Relaxed point defects in Hf2MoAl3 (R-3m)

Each is one defect in a periodic cell, named by the atoms that it adds and removes. Nearby atoms may have rearranged, and its site needn't be the most stable one. Unless it was free, the lattice is the bulk crystal's, which may come from another functional.

One interstitial H atom (Al6HHf4Mo2), relaxed in r2SCAN with the lattice free:
13
Lattice="2.6452 4.5658 0.0077 2.6411 -4.5634 -0.0077 0.0025 6.0715 -8.7335" pbc="T T T"
Hf 2.629 4.595 -8.274
Al 2.666 9.144 -6.658
Al 3.928 2.321 -6.584
Al 3.936 6.869 -6.58
Hf 2.554 4.641 -4.883
H 4.515 4.666 -4.84
Mo 5.264 3.092 -4.395
Hf 2.621 1.64 -3.879
Al 2.634 -2.989 -2.222
Al 3.936 -0.692 -2.217
Al 3.938 3.841 -2.176
Hf 2.625 1.568 -0.531
Mo 5.258 0.065 -0.031
